Relaxed structures: amorphous SiO2/HfO2 with an oxide layer of 50% Sr and 50% Tb

Each slab has the added oxide between SiO2 below and HfO2 above. Learned potentials melted, quenched and relaxed it. DFT then relaxed only its middle, for up to 12 steps.

A slab (Hf24O106Si24Sr4Tb4), relaxed in r2SCAN:
162
Lattice="10.5 0 0 0 10.5 0 0 0 29" pbc="T T F"
O 7.487 4.775 5.074
O 4.785 4.361 5.183
O 6.222 2.207 5.346
O 2.153 3.563 5.543
O 9.976 4.324 5.507
O 9.567 6.902 5.539
Si 6.265 3.812 5.632
O 0.274 1.742 5.833
Si 8.825 5.439 5.837
O 1.538 8.068 5.759
O 9.984 9.557 5.928
O 6.051 10.086 5.906
O 8.296 1.01 6
Si 0.625 3.317 6.077
Si 3.409 4.463 6.066
O 2.889 5.972 6.088
O 4.306 8.141 6.163
Si 6.728 1.001 6.33
Si 10.488 8.053 6.277
Si 9.77 0.587 6.42
Si 2.859 7.511 6.528
Si 5.507 8.925 6.909
O 6.395 3.799 7.253
O 8.242 5.737 7.323
O 6.797 7.999 7.347
O 0.604 3.731 7.631
O 3.838 4.085 7.6
O 0.049 7.833 7.929
O 9.853 0.628 8.027
O 6.477 1.127 7.958
Si 7.15 6.618 8.14
O 2.609 7.785 8.111
O 4.895 9.647 8.227
Si 5.287 4.387 8.262
O 5.663 5.964 8.328
Si 1.266 8.199 8.945
Si 5.901 0.074 9.088
Si 0.178 3.38 9.127
O 9.107 3.08 9.401
Si 0.121 0.584 9.45
O 1.058 9.746 9.469
O 0.982 2.009 9.601
O 7.742 7.103 9.574
O 5.388 3.67 9.678
O 6.982 9.652 9.889
O 0.557 4.654 10.035
O 5.016 0.997 10.058
O 1.266 7.233 10.237
O 9.491 0.79 10.613
Si 5.578 2.398 10.644
Si 7.408 8.273 10.684
Si 8.725 2.264 10.791
O 7.14 2.122 10.929
Si 0.765 5.928 10.998
O 6.162 7.816 11.612
O 8.717 8.501 11.628
O 4.693 2.702 11.918
O 10.007 6.265 11.942
O 1.863 5.225 11.999
O 4.412 5.887 12.028
O 9.332 3.042 12.052
O 6.937 5.431 12.566
Si 5.83 6.547 12.59
Tb 0.946 3.04 12.662
Si 9.668 7.747 12.755
Si 3.204 5.368 12.914
O 2.461 1.534 13.071
Si 3.876 2.307 13.244
O 0.523 8.433 13.207
O 3.267 3.878 13.588
Tb 8.705 4.955 13.72
O 5.437 7.12 14.087
O 8.906 7.245 14.094
O 2.907 6.343 14.154
O 4.733 1.726 14.408
O 0.152 3.737 14.407
Si 4.155 7.048 15.104
Tb 1.231 7.813 15.308
O 7.909 4.145 15.43
O 3.433 8.441 15.41
Sr 2.796 0.357 15.492
Sr 2.27 3.949 16.043
Sr 8.591 9.311 16.005
Sr 5.949 2.963 16.107
O 4.326 5.985 16.291
O 0.586 9.595 16.323
O 7.976 1.19 16.444
Tb 9.455 2.917 16.365
O 0.826 6 16.391
O 0.944 1.826 16.521
O 3.755 1.984 17.013
Hf 0.617 0.505 18.021
O 9.47 4.531 18.159
O 6.083 4.747 18.197
O 2.567 4.779 18.245
O 9.42 7.178 18.152
O 2.514 7.348 18.159
O 6.123 7.279 18.172
O 9.277 9.884 18.2
O 6.005 10.06 18.201
O 2.597 10.264 18.213
O 6.102 2.075 18.318
O 9.536 1.865 18.369
Hf 0.786 6.13 18.4
Hf 4.309 6.174 18.439
Hf 4.384 0.895 18.536
Hf 7.741 0.883 18.582
Hf 7.747 6.074 18.638
O 1.102 2.294 19.481
Hf 6.02 8.711 19.743
Hf 2.505 8.773 19.697
Hf 9.677 3.335 19.778
Hf 6.057 3.494 19.788
Hf 2.547 3.562 19.84
Hf 9.508 8.635 19.784
O 4.184 2.366 19.907
O 0.759 7.569 19.91
O 4.273 7.616 19.893
O 7.826 2.376 20.047
O 7.756 7.538 20.063
O 0.703 10.074 20.074
O 0.75 4.824 20.188
O 4.341 4.926 20.18
O 7.77 4.874 20.234
O 4.274 10.096 20.233
O 7.731 10.092 20.235
O 2.521 3.721 21.88
O 6.023 3.718 21.878
O 9.518 3.72 21.877
O 2.525 8.971 21.884
O 6.019 8.969 21.877
O 9.52 8.969 21.88
O 2.521 0.998 22.076
O 6.019 0.997 22.076
O 9.52 0.996 22.074
O 2.522 6.249 22.074
O 6.021 6.246 22.072
O 9.521 6.248 22.074
Hf 0.77 5.136 22.361
Hf 4.271 5.134 22.36
Hf 7.77 5.134 22.361
Hf 0.77 10.385 22.365
Hf 4.27 10.383 22.365
Hf 7.769 10.384 22.362
Hf 2.521 2.471 23.464
Hf 6.02 2.471 23.465
Hf 9.519 2.472 23.462
Hf 2.522 7.72 23.466
Hf 6.021 7.721 23.462
Hf 9.521 7.721 23.465
O 0.767 3.768 23.835
O 4.272 3.766 23.836
O 7.771 3.768 23.838
O 0.77 9.017 23.84
O 4.274 9.016 23.842
O 7.768 9.017 23.837
O 0.77 1.326 23.889
O 4.269 1.325 23.891
O 7.771 1.326 23.887
O 0.772 6.575 23.888
O 4.272 6.573 23.887
O 7.771 6.575 23.886

A slab (Hf24O106Si24Sr4Tb4), relaxed in r2SCAN:
162
Lattice="10.5 0 0 0 10.5 0 0 0 30" pbc="T T F"
O 8.5 3.417 5.243
O 6.526 1.433 5.762
Si 7.221 2.867 6.163
O 3.839 0.305 6.331
O 5.876 3.805 6.376
Si 9.366 3.855 6.633
Si 5.399 0.698 6.728
O 9.153 5.465 6.785
O 0.466 3.497 6.853
O 6.089 9.77 6.996
O 1.533 9.385 7.182
Si 2.679 0.043 7.479
O 8.234 2.994 7.515
O 3.312 3.668 7.476
O 7.688 7.738 7.573
O 1.906 1.447 7.711
Si 4.943 3.433 7.686
Si 1.785 3.06 7.778
O 5.182 1.82 7.918
Si 8.811 6.591 7.906
O 10.291 7.312 8.098
Si 6.584 8.789 8.163
Si 1.046 8.331 8.361
O 2.461 7.602 8.805
O 5.242 8.067 8.786
O 3.459 9.999 8.825
O 5.672 4.279 8.866
O 8.081 5.749 9.103
O 7.314 9.8 9.212
O 1.367 3.552 9.274
Si 3.756 8.474 9.357
O 0.505 9.265 9.575
Si 6.727 5.058 9.785
O 3.303 5.381 10.398
O 3.4 2.809 10.531
Si 2.339 4.043 10.51
O 5.872 6.089 10.687
O 7.214 1.35 10.793
O 7.445 3.976 10.779
Si 7.629 10.259 10.769
O 3.921 7.946 10.897
O 9.264 10.376 11.035
Si 10.472 9.332 11.102
Si 4.329 6.353 11.218
Si 6.989 2.65 11.668
O 1.319 4.35 11.702
O 4.148 0.497 11.804
Si 4.038 2.047 11.816
O 9.846 7.947 11.845
O 6.956 9.35 11.85
Sr 9.554 4.782 11.868
O 1.288 9.664 12.005
O 5.469 2.831 12.137
O 4.251 6.225 12.805
O 8.042 2.795 12.916
O 3.015 2.601 12.994
Sr 5.008 9.288 13.082
Si 9.85 7.735 13.485
Si 1.554 9.587 13.617
O 10.472 6.24 13.697
Sr 2.357 4.962 13.78
O 1.73 0.573 14.178
O 0.134 8.976 14.166
O 2.723 8.672 14.257
Si 2.736 1.802 14.384
O 7.557 4.925 14.378
O 8.468 7.652 14.379
Si 7.89 3.328 14.493
O 4.255 1.286 14.832
Sr 5.507 6.063 14.864
O 4.497 3.948 15.142
O 6.708 2.423 15.18
O 9.3 3.375 15.23
O 2.057 2.863 15.348
O 6.121 8.431 15.319
Si 5.13 2.522 15.541
Tb 9.393 5.618 15.636
Si 7.655 8.371 15.693
O 8.52 9.645 16.19
O 3.406 6.165 16.378
O 0.557 7.432 16.508
Tb 2.595 8.121 16.465
O 0.589 4.465 16.888
O 8.075 7.247 16.894
Tb 2.938 3.986 16.976
O 4.724 2.399 17.1
Hf 10.03 8.94 17.289
O 1.121 10.082 17.334
O 8.529 4.772 17.622
Si 9.92 3.961 17.868
O 9.775 2.459 18.576
O 2.554 2.422 18.756
Hf 7.834 6.417 18.931
O 2.835 7.617 18.932
O 6.163 7.615 18.919
O 9.992 7.556 18.948
Hf 1.269 0.86 19.049
Tb 4.749 1.257 18.966
O 6.698 2.451 19.046
O 6.184 5.143 19.018
O 9.717 10.239 19.035
O 2.886 5.066 19.108
O 2.989 10.326 19.062
O 6.578 10.346 19.061
O 10.351 4.84 19.218
Hf 8.118 1.122 19.453
Hf 1.207 6.402 19.514
Hf 4.574 6.382 19.473
Hf 6.428 3.768 20.539
O 8.082 7.805 20.544
Hf 6.339 9.002 20.548
O 4.59 2.698 20.609
Hf 2.796 3.601 20.573
Hf 9.825 8.899 20.639
Hf 2.944 9.048 20.605
O 1.05 2.463 20.734
Hf 9.916 3.608 20.758
O 8.15 5.08 20.83
O 1.139 7.81 20.907
O 4.588 7.813 20.866
O 1.129 10.326 20.887
O 8.274 2.471 20.956
O 1.246 5.115 21.139
O 4.66 5.157 21.079
O 4.676 10.313 21.055
O 8.174 10.313 21.091
O 2.908 3.956 22.723
O 6.404 3.96 22.726
O 9.91 3.964 22.722
O 2.909 9.208 22.714
O 6.409 9.212 22.719
O 9.909 9.213 22.723
O 2.91 1.235 22.917
O 6.411 1.239 22.912
O 9.91 1.24 22.909
O 2.909 6.482 22.91
O 6.41 6.487 22.913
O 9.908 6.491 22.92
Hf 1.159 0.122 23.201
Hf 4.661 0.121 23.201
Hf 8.16 0.123 23.201
Hf 1.156 5.372 23.205
Hf 4.659 5.367 23.204
Hf 8.16 5.374 23.207
Hf 2.91 2.705 24.308
Hf 6.41 2.705 24.307
Hf 9.911 2.707 24.303
Hf 2.91 7.955 24.298
Hf 6.41 7.958 24.302
Hf 9.91 7.961 24.308
O 1.158 1.557 24.73
O 4.662 1.558 24.729
O 8.161 1.557 24.729
O 1.156 3.999 24.68
O 4.655 4 24.683
O 8.161 3.999 24.677
O 1.161 6.81 24.731
O 4.659 6.809 24.725
O 8.157 6.811 24.736
O 1.162 9.251 24.674
O 4.659 9.25 24.672
O 8.159 9.252 24.675

A slab (Hf24O106Si24Sr4Tb4), relaxed in r2SCAN:
162
Lattice="10.5 0 0 0 10.5 0 0 0 29" pbc="T T F"
O 1.021 2.878 5.2
O 8.848 3.365 5.18
O 9.662 0.844 5.331
O 8.934 8.699 5.328
O 3.728 3.622 5.366
O 1.872 5.429 5.387
O 8.555 5.945 5.41
O 5.6 1.878 5.668
Si 10.038 2.383 5.72
O 6.349 4.383 5.662
Si 2.183 3.877 5.796
Si 7.954 4.515 5.926
O 3.03 7.819 6.014
Si 5.149 3.364 6.114
Si 9.135 7.288 6.129
Si 8.817 10.15 6.062
O 4.617 9.996 6.183
O 7.244 10.468 6.179
Si 1.817 6.752 6.342
O 0.26 7.228 6.307
Si 5.798 0.552 6.559
Si 4.233 8.568 6.849
O 5.679 7.827 7.044
O 10.024 2.492 7.348
O 2.139 3.711 7.417
O 8.171 4.303 7.542
O 8.223 7.359 7.488
O 9.385 9.998 7.564
O 4.959 3.397 7.742
O 2.187 6.271 7.854
O 5.723 0.973 8.141
Si 6.803 7.678 8.213
Si 9.48 3.697 8.29
O 0.044 4.913 8.393
Si 1.66 4.864 8.449
O 3.749 8.803 8.363
O 1.15 9.013 8.361
Si 10.202 9.527 8.845
Si 5.109 2.246 8.927
Si 2.454 8.82 9.373
O 3.643 1.938 9.477
O 6.338 7.932 9.649
O 9.215 2.971 9.656
O 10.115 0.394 9.771
O 2.382 4.79 9.849
O 9.545 8.366 9.76
O 6.225 2.422 10.141
O 2.291 7.501 10.334
O 2.607 10.128 10.297
Si 2.731 1.223 10.642
O 1.274 1.916 10.649
Si 10.054 1.889 10.604
O 6.29 10.319 10.691
O 8.698 6.145 10.846
Si 2.513 5.981 10.96
Si 6.328 8.768 11.128
Si 6.85 1.268 11.184
Si 9.165 7.627 11.205
O 8.47 1.396 11.408
O 4.025 5.916 11.506
O 7.761 8.448 11.727
O 3.574 1.386 12
O 10.077 3.065 11.98
O 1.334 5.564 11.991
O 5.092 8.246 11.995
Sr 7.736 4.35 12.112
O 6.196 1.573 12.627
O 9.994 7.96 12.561
Si 0.373 4.359 12.704
Si 4.816 6.733 12.714
O 6.275 6.122 13.001
Si 4.63 1.785 13.202
O 9.546 5.17 13.323
O 4.529 3.317 13.595
Sr 9.471 1.116 13.856
O 1.271 3.818 13.916
O 3.794 6.75 13.954
Tb 7.984 7.294 13.954
O 1.071 10.478 14.153
Sr 1.538 7.885 14.282
O 4.335 0.721 14.4
O 6.969 8.983 14.649
Tb 3.209 4.46 14.928
O 8.933 2.91 15.113
Hf 2.425 0.637 15.32
Tb 10.044 4.663 15.51
O 8.41 6.204 15.74
O 2.624 2.588 15.859
O 3.021 9.349 15.878
O 1.73 5.761 16.016
Tb 5.372 9.372 15.951
Sr 7.696 2.52 17.123
O 6.46 0.273 17.283
O 1.507 0.68 17.316
O 6.425 4.669 17.392
O 6.593 7.938 17.473
O 9.189 0.54 17.559
O 3.962 0.756 17.649
O 3.642 4.364 17.562
O 9.225 4.512 17.572
Hf 7.82 6.12 17.738
O 3.996 7.827 17.653
O 1.417 7.905 17.686
O 9.155 7.892 17.727
Hf 2.614 6.229 17.846
Hf 2.783 2.453 17.883
Hf 2.61 9.521 18.037
Hf 7.921 9.514 18.071
O 1.041 2.762 18.767
Hf 10.433 0.862 19.051
O 6.266 2.558 19.106
Hf 5.289 4.383 19.055
O 1.114 5.837 19.085
Hf 5.35 0.8 19.176
Hf 0.004 7.813 19.175
Hf 5.324 7.794 19.228
Hf 10.244 4.287 19.256
O 6.441 6.117 19.403
O 1.118 9.676 19.404
O 6.474 9.563 19.537
O 3.824 2.557 19.627
O 3.882 6.09 19.591
O 9.109 6.097 19.615
O 3.898 9.546 19.641
O 9.194 2.521 19.652
O 9.161 9.581 19.685
O 5.044 0.826 21.311
O 10.291 0.823 21.291
O 5.042 4.325 21.31
O 10.291 4.318 21.295
O 5.044 7.82 21.309
O 10.292 7.824 21.293
O 2.516 0.822 21.498
O 7.763 0.819 21.494
O 2.517 4.319 21.5
O 7.762 4.321 21.488
O 2.518 7.824 21.499
O 7.763 7.819 21.485
Hf 3.634 2.57 21.796
Hf 8.88 2.571 21.773
Hf 3.635 6.072 21.793
Hf 8.882 6.07 21.773
Hf 3.632 9.573 21.792
Hf 8.88 9.57 21.772
Hf 1.039 0.82 22.881
Hf 6.299 0.818 22.892
Hf 1.043 4.317 22.883
Hf 6.299 4.32 22.889
Hf 1.043 7.821 22.88
Hf 6.301 7.817 22.888
O 10.249 2.57 23.248
O 10.25 6.071 23.247
O 10.247 9.576 23.246
O 2.191 2.568 23.317
O 5.005 2.574 23.269
O 7.447 2.571 23.306
O 2.19 6.07 23.309
O 5.003 6.072 23.269
O 7.448 6.07 23.304
O 2.188 9.571 23.313
O 5.003 9.573 23.264
O 7.447 9.564 23.306

A slab (Hf24O106Si24Sr4Tb4), relaxed in r2SCAN:
162
Lattice="10.5 0 0 0 10.5 0 0 0 29" pbc="T T F"
O 0.058 4.29 5.068
O 0.013 8.662 5.06
O 8.322 10.027 5.138
O 9.067 2.102 5.176
O 1.52 6.485 5.31
O 8.272 7.332 5.333
O 2.605 4.09 5.433
O 2.578 8.879 5.399
O 6.614 1.457 5.457
O 8.034 4.657 5.53
Si 9.26 3.594 5.737
Si 9.034 8.709 5.709
Si 8.101 0.973 5.812
Si 1.323 4.971 5.807
Si 1.286 8.006 5.788
O 4.821 10.1 5.823
O 4.25 2.17 5.917
O 4.728 7.453 5.954
Si 3.943 8.838 6.25
Si 5.319 1.043 6.313
Si 3.852 3.66 6.345
O 4.949 4.838 6.255
Si 8.076 6.075 6.337
Si 5.199 6.271 6.96
O 6.773 6.34 7.221
O 9.126 8.83 7.334
O 8.233 0.871 7.435
O 9.481 3.463 7.354
O 1.112 4.947 7.435
O 9.29 6.03 7.418
O 1.049 8.034 7.4
O 3.565 8.89 7.829
O 5.707 0.946 7.903
O 3.523 3.583 7.905
Si 10.117 4.784 8.058
Si 10.39 8.672 8.336
O 4.507 6.543 8.407
Si 7.152 0.854 8.654
O 1.491 1.993 8.682
O 0.259 10.169 8.789
Si 3.807 7.859 9.045
Si 2.62 3.083 9.084
Si 1.054 0.749 9.661
O 7.151 2.132 9.657
O 9.961 4.749 9.665
O 10.337 7.778 9.698
O 7.546 10.104 9.682
O 1.982 4.382 9.767
O 2.428 7.613 9.816
O 2.508 0.079 10.079
O 3.684 2.459 10.142
O 7.392 5.093 10.133
O 4.849 8.211 10.231
Si 1.108 7.662 10.703
O 5.002 0.245 10.826
Si 3.592 1.015 10.835
Si 8.761 4.751 10.801
O 0.325 1.238 10.973
Si 7.272 2.414 11.256
Si 2.051 4.885 11.266
Si 7.714 9.962 11.317
O 8.729 3.196 11.506
Sr 5.764 5.939 11.469
O 1.152 6.245 11.506
Si 4.995 9.252 11.495
O 3.545 5.089 11.749
O 1.036 8.743 11.912
O 6.54 8.994 11.917
O 9.011 9.19 11.879
O 7.673 0.957 11.973
O 6.131 3.193 12.054
O 9.055 5.579 12.179
O 3.142 1.33 12.343
O 1.307 3.912 12.337
O 3.929 9.046 12.631
Tb 0.029 2.106 12.902
Si 10.227 9.01 12.923
Tb 3.743 3.356 13.203
Tb 0.154 5.59 13.527
Tb 2.442 10.306 13.712
O 0.124 10.392 13.659
O 5.272 5.27 13.893
O 10.2 7.772 13.982
O 1.729 1.991 14.424
Sr 7.064 3.797 14.448
O 5.142 2.382 14.5
O 10.161 3.759 14.687
O 2.645 4.605 14.859
Hf 4.118 5.988 15.277
O 3.713 0.103 15.41
O 2.82 7.583 15.389
O 5.454 7.694 15.712
Hf 1.355 3.315 15.91
Hf 4.926 1.655 16.227
Hf 3.924 8.916 16.427
Sr 0.392 7.716 16.503
O 6.085 10.482 16.493
O 6.394 2.892 16.814
O 3.134 2.398 16.921
O 1.863 9.481 16.912
O 4.945 5.454 16.975
O 1.032 5.096 17.08
O 7.738 5.447 17.053
Hf 6.414 6.939 17.319
O 0.587 1.919 17.39
O 7.95 8.464 17.387
Hf 2.203 0.704 17.742
Hf 7.562 10.477 17.742
O 8.421 1.757 17.84
Hf 7.691 3.728 18.073
O 4.429 7.813 18.154
O 4.061 10.439 18.2
O 9.986 6.97 18.719
O 9.357 10.036 18.849
O 9.573 3.707 19.01
Hf 0.499 5.221 18.998
Sr 3.907 5.295 19.132
Hf 9.987 1.526 19.166
O 6.647 7.506 19.322
Hf 8.621 8.121 19.42
O 1.437 0.469 19.548
Hf 4.907 9.159 19.52
O 6.53 10.408 19.465
O 6.559 4.038 19.629
O 1.967 3.909 19.659
O 1.932 6.611 19.931
O 8.449 1.443 20.786
O 3.503 9.61 20.954
O 0.402 1.994 21.053
O 0.138 5.227 21.176
O 8.411 6.309 21.206
O 4.994 5.523 21.322
O 8.583 9.139 21.262
O 5.898 8.897 21.403
Hf 1.787 0.346 21.603
Hf 1.502 3.692 21.568
Hf 6.486 4.004 21.588
Hf 6.928 0.243 21.671
O 5.791 2.083 21.743
Hf 1.393 6.953 21.825
O 0.935 8.922 21.939
O 2.814 2.242 22.095
Hf 7.065 7.426 22.35
Hf 9.485 1.928 22.513
O 8.119 3.423 22.635
O 2.43 5.148 22.574
Hf 9.274 5.236 22.73
Hf 4.273 9.063 22.806
O 6.996 5.499 23.037
O 2.977 7.476 23.032
Hf 9.658 9.206 22.972
O 0.306 0.478 23.124
Hf 4.284 5.736 23.137
O 8.308 0.384 23.179
Hf 4.4 1.833 23.176
O 0.081 3.616 23.156
O 10.357 6.896 23.216
O 3.078 0.125 23.336
O 5.592 0.143 23.297
O 5.362 7.449 23.57
O 4.731 3.783 23.651
O 8.124 8.184 23.743

A slab (Hf24O106Si24Sr4Tb4), relaxed in r2SCAN:
162
Lattice="10.5 0 0 0 10.5 0 0 0 29" pbc="T T F"
O 4.976 3.59 5.197
O 7.311 4.863 5.249
O 5.118 6.359 5.258
O 6.064 8.851 5.31
O 5.819 0.955 5.399
O 8.28 0.032 5.53
O 8.697 2.614 5.504
O 0.345 1.408 5.576
O 3.318 1.573 5.676
Si 5.746 4.946 5.714
Si 4.845 2.131 5.949
O 3.46 8.271 5.913
Si 6.719 10.214 5.934
O 9.864 5.05 6.007
Si 5.002 7.804 5.987
Si 9.296 1.217 6.08
Si 8.514 4.124 6.061
Si 1.825 1.175 6.254
O 1.703 10.051 6.259
O 1.164 7.209 6.465
Si 2.095 8.552 6.739
Si 0.31 5.913 7.039
O 5.679 4.941 7.347
O 1.847 2.175 7.542
O 5.481 2.404 7.46
O 7.958 3.794 7.558
O 5.318 7.782 7.587
O 6.62 9.999 7.572
O 9.252 0.925 7.709
O 1.253 4.799 7.771
Si 6.4 3.652 8.031
O 9.771 6.56 8.064
O 2.117 8.838 8.338
Si 1.799 3.466 8.52
Si 5.643 9.071 8.521
O 8.858 8.914 8.738
O 4.357 10.012 8.839
Si 8.948 0.07 9.024
O 3.196 3.862 9.136
Si 9.461 7.526 9.332
Si 2.906 9.681 9.482
O 6.465 3.468 9.617
O 0.784 2.854 9.725
O 7.672 0.805 9.786
O 2.266 0.591 9.902
O 6.12 8.454 9.884
O 10.228 0.271 9.977
Sr 4.333 5.515 10.174
Si 0.91 1.315 10.419
O 8.477 6.863 10.433
Si 7.289 2.299 10.489
O 0.186 7.711 10.588
O 2.827 8.646 10.739
O 8.608 2.946 11.05
O 2.246 6.066 11.115
Si 1.776 7.544 11.366
O 6.114 1.83 11.493
Sr 6.748 9.604 11.738
Si 9.331 7.214 11.835
Tb 10.365 3.784 11.875
O 0.762 1.628 11.962
O 9.802 5.879 12.532
O 8.883 8.584 12.493
O 1.489 7.965 12.898
Si 5.946 2.166 13.114
O 6.777 3.461 13.477
O 6.821 0.835 13.603
O 4.438 2.049 13.585
Sr 9.972 0.323 13.845
O 10.014 3.019 13.86
O 4.557 6.639 13.966
O 6.01 8.978 14.037
O 7.243 6.553 14.258
O 2.387 10.072 14.253
Si 1.75 8.615 14.406
Si 5.85 7.37 14.531
O 2.132 3.6 14.847
Si 6.558 10.34 14.883
Si 0.572 3.143 15.102
Tb 7.676 4.562 15.05
Tb 3.207 1.399 15.214
O 0.281 8.7 15.161
Tb 3.449 5.484 15.5
O 2.411 7.575 15.499
O 8.002 10.129 15.495
O 0.753 1.56 15.637
O 5.463 0.54 15.865
O 5.489 4.483 15.896
Sr 8.564 7.909 15.873
O 10.295 4.281 15.967
O 5.901 7.641 16.133
Hf 1.053 7.95 17.132
O 7.732 5.101 17.282
O 1.837 5.847 17.347
O 2.022 9.908 17.302
O 3.985 2.286 17.415
O 9.435 2.321 17.581
O 4.299 6.159 17.6
O 9.95 6.587 17.585
Hf 0.533 0.928 17.741
O 1.454 2.822 17.745
O 10.03 9.534 17.668
Hf 5.798 4.613 17.845
Hf 5.5 1.013 17.929
Hf 0.325 4.536 17.901
O 4.709 9.607 17.97
Hf 5.573 7.769 18.08
O 7.544 8.2 18.221
O 6.512 2.818 18.399
O 7.287 0.514 18.816
Hf 8.41 6.27 19.029
O 1.91 7.915 18.979
Hf 8.336 2.373 19.136
O 6.414 6.138 19.109
Hf 3.026 9.684 19.137
Hf 2.903 2.695 19.173
Hf 2.949 6.073 19.182
Hf 8.708 9.566 19.167
O 1.84 0.884 19.343
O 4.312 4.325 19.519
O 9.352 4.391 19.473
O 1.713 4.493 19.53
O 9.711 0.861 19.659
O 4.368 0.975 19.659
O 4.292 7.821 19.715
O 9.52 7.827 19.798
O 3.141 2.618 21.323
O 8.392 2.614 21.322
O 3.143 6.111 21.318
O 8.39 6.116 21.318
O 3.141 9.627 21.315
O 8.389 9.626 21.314
O 0.416 2.616 21.521
O 5.666 2.613 21.512
O 0.413 6.113 21.515
O 5.665 6.109 21.518
O 0.414 9.617 21.511
O 5.663 9.612 21.515
Hf 4.548 0.863 21.804
Hf 9.798 0.866 21.806
Hf 4.548 4.359 21.809
Hf 9.8 4.363 21.809
Hf 4.553 7.861 21.805
Hf 9.801 7.866 21.802
Hf 1.884 2.614 22.909
Hf 7.131 2.61 22.904
Hf 1.886 6.113 22.9
Hf 7.136 6.11 22.903
Hf 1.885 9.618 22.899
Hf 7.136 9.615 22.9
O 0.732 0.863 23.333
O 3.174 0.866 23.277
O 5.98 0.863 23.329
O 8.423 0.863 23.279
O 0.735 4.367 23.335
O 3.176 4.365 23.281
O 5.984 4.358 23.334
O 8.423 4.365 23.278
O 0.739 7.866 23.323
O 3.178 7.867 23.27
O 5.989 7.861 23.33
O 8.428 7.867 23.271

A slab (Hf24O106Si24Sr4Tb4), relaxed in r2SCAN:
162
Lattice="10.5 0 0 0 10.5 0 0 0 30" pbc="T T F"
O 4.485 0.013 5.321
O 4.401 7.62 5.383
O 4.502 2.638 5.867
Si 3.951 9.093 5.919
O 2.312 8.982 5.961
O 3.802 5.15 6.063
Si 5.057 1.201 6.318
O 6.688 1.162 6.482
O 2.048 3.235 6.695
Si 3.596 3.694 6.711
Si 4.222 6.594 6.664
O 0.42 6.954 7.098
Si 1.615 8.083 7.17
O 10.227 4.294 7.32
O 8.996 0.065 7.37
O 5.656 6.439 7.406
O 4.698 9.013 7.383
O 8.428 6.353 7.596
O 2.917 7.122 7.579
Si 7.608 0.792 7.799
O 4.47 0.941 7.835
Si 0.862 3.185 7.795
Si 9.959 5.845 7.836
O 0.477 1.61 7.978
O 0.916 9.347 7.971
Si 10.395 0.1 8.232
O 4.059 3.789 8.259
Si 6.963 6.134 8.298
Si 5.059 10.08 8.531
O 6.933 4.547 8.589
O 8.03 2.126 8.67
O 6.671 10.283 8.697
O 1.39 3.783 9.222
Si 7.081 3.179 9.421
O 10.365 5.964 9.392
O 5.733 2.289 9.461
Si 4.321 3.028 9.664
O 6.879 6.908 9.729
O 10.054 0.118 9.825
O 4.315 9.871 9.919
O 3.29 1.88 10.199
Si 0.67 4.868 10.258
O 8.172 8.987 10.534
Si 3.576 0.416 10.888
O 4.679 3.984 10.946
O 7.313 3.461 11.012
O 1.94 5.47 11.043
Si 7.214 7.761 11.12
Si 9.467 9.711 11.077
O 2.061 10.411 11.116
O 10.194 4.134 11.258
Sr 0.622 2.04 11.587
O 0.174 8.691 11.558
Si 5.977 3.76 11.95
O 5.972 8.322 11.966
Si 1.443 9.4 12.244
O 9.357 0.288 12.277
O 4.303 0.491 12.301
O 8.137 7.121 12.283
Si 2.499 4.988 12.491
O 3.89 5.894 12.642
O 2.623 8.4 12.635
O 2.349 3.478 12.917
O 6.379 4.912 12.935
Sr 8.865 5.071 13.05
O 5.649 2.554 13.059
Si 3.105 7.086 13.423
O 1.042 10.441 13.451
Si 5.161 1.043 13.557
O 1.772 6.047 13.629
O 9.661 2.132 13.805
Si 9.953 0.464 13.974
Tb 6.883 8.31 13.985
O 6.371 0.134 14.071
O 9.05 9.604 14.451
O 3.73 7.545 14.795
O 4.238 1.249 14.888
Tb 5.733 4.216 14.976
O 7.965 4.183 15.219
O 8.641 7.255 15.214
O 0.708 8.14 15.225
O 6.304 6.333 15.308
Sr 2.221 2.694 15.358
Si 9.674 8.484 15.516
O 0.041 0.812 15.561
O 0.357 4.252 15.732
Hf 9.44 2.78 15.802
Sr 2.523 9.683 15.796
Tb 1.534 6.188 15.998
O 5.821 8.807 16.088
O 3.876 4.85 16.16
Tb 5.968 0.501 16.455
Hf 4.864 7.151 16.562
Hf 7.975 5.831 16.657
O 8.25 1.367 16.843
O 5.887 2.826 17
O 9.488 9.048 17.047
O 10.001 6.315 17.181
O 2.879 7.619 17.166
O 0.182 2.437 17.488
O 3.091 2.549 17.566
O 8.58 4.05 17.622
O 1.466 0.017 17.746
O 5.893 5.494 17.651
Hf 10.034 0.482 17.884
O 4.268 10.443 17.875
Hf 4.458 3.889 18.09
O 1.865 5.41 18.083
Hf 0.153 4.392 18.255
O 7.69 6.972 18.366
Hf 7.482 2.502 18.515
O 4.854 7.822 18.621
O 6.632 0.597 18.746
Hf 2.798 1.028 18.825
Hf 9.614 7.688 18.773
Hf 2.745 7.016 19.125
O 9.17 2.013 19.519
O 9.659 9.732 19.48
O 4.038 5.356 19.585
O 9.743 5.569 19.609
Hf 6.008 6.442 19.554
O 0.96 7.694 19.611
Hf 5.422 9.772 19.573
O 6.178 3.444 19.681
O 1.157 3.655 19.896
O 3.826 2.617 20.095
O 1.338 0.931 20.289
O 3.789 0.004 20.436
O 6.485 8.299 20.439
O 9.027 7.635 20.751
O 3.419 7.702 20.928
Hf 0.002 2.371 21.041
Hf 2.729 4.074 21.203
Hf 5.436 2.437 21.516
O 6.213 6.014 21.517
Hf 10.199 5.955 21.523
Hf 10.076 9.363 21.502
O 6.269 0.328 21.634
O 1.724 5.699 21.779
Hf 2.628 0.607 22.014
O 9.817 4.032 22.06
Hf 7.49 7.651 22.095
O 9.776 0.864 22.156
O 1.875 2.536 22.186
O 4.509 4.159 22.288
O 1.342 9.662 22.317
O 7.297 2.739 22.352
O 0.256 7.573 22.565
Hf 2.347 7.731 22.569
O 8.432 9.33 22.712
O 4.344 1.35 22.838
O 8.553 6.072 22.801
Hf 8.066 0.988 23.272
Hf 5.151 5.873 23.311
O 3.464 9.464 23.269
Hf 5.383 9.915 23.251
O 5.949 7.943 23.421
Hf 8.19 4.115 23.486
O 3.397 6.604 23.813
O 6.536 4.874 24.285
O 6.623 0.296 24.441
O 8.788 2.46 24.391
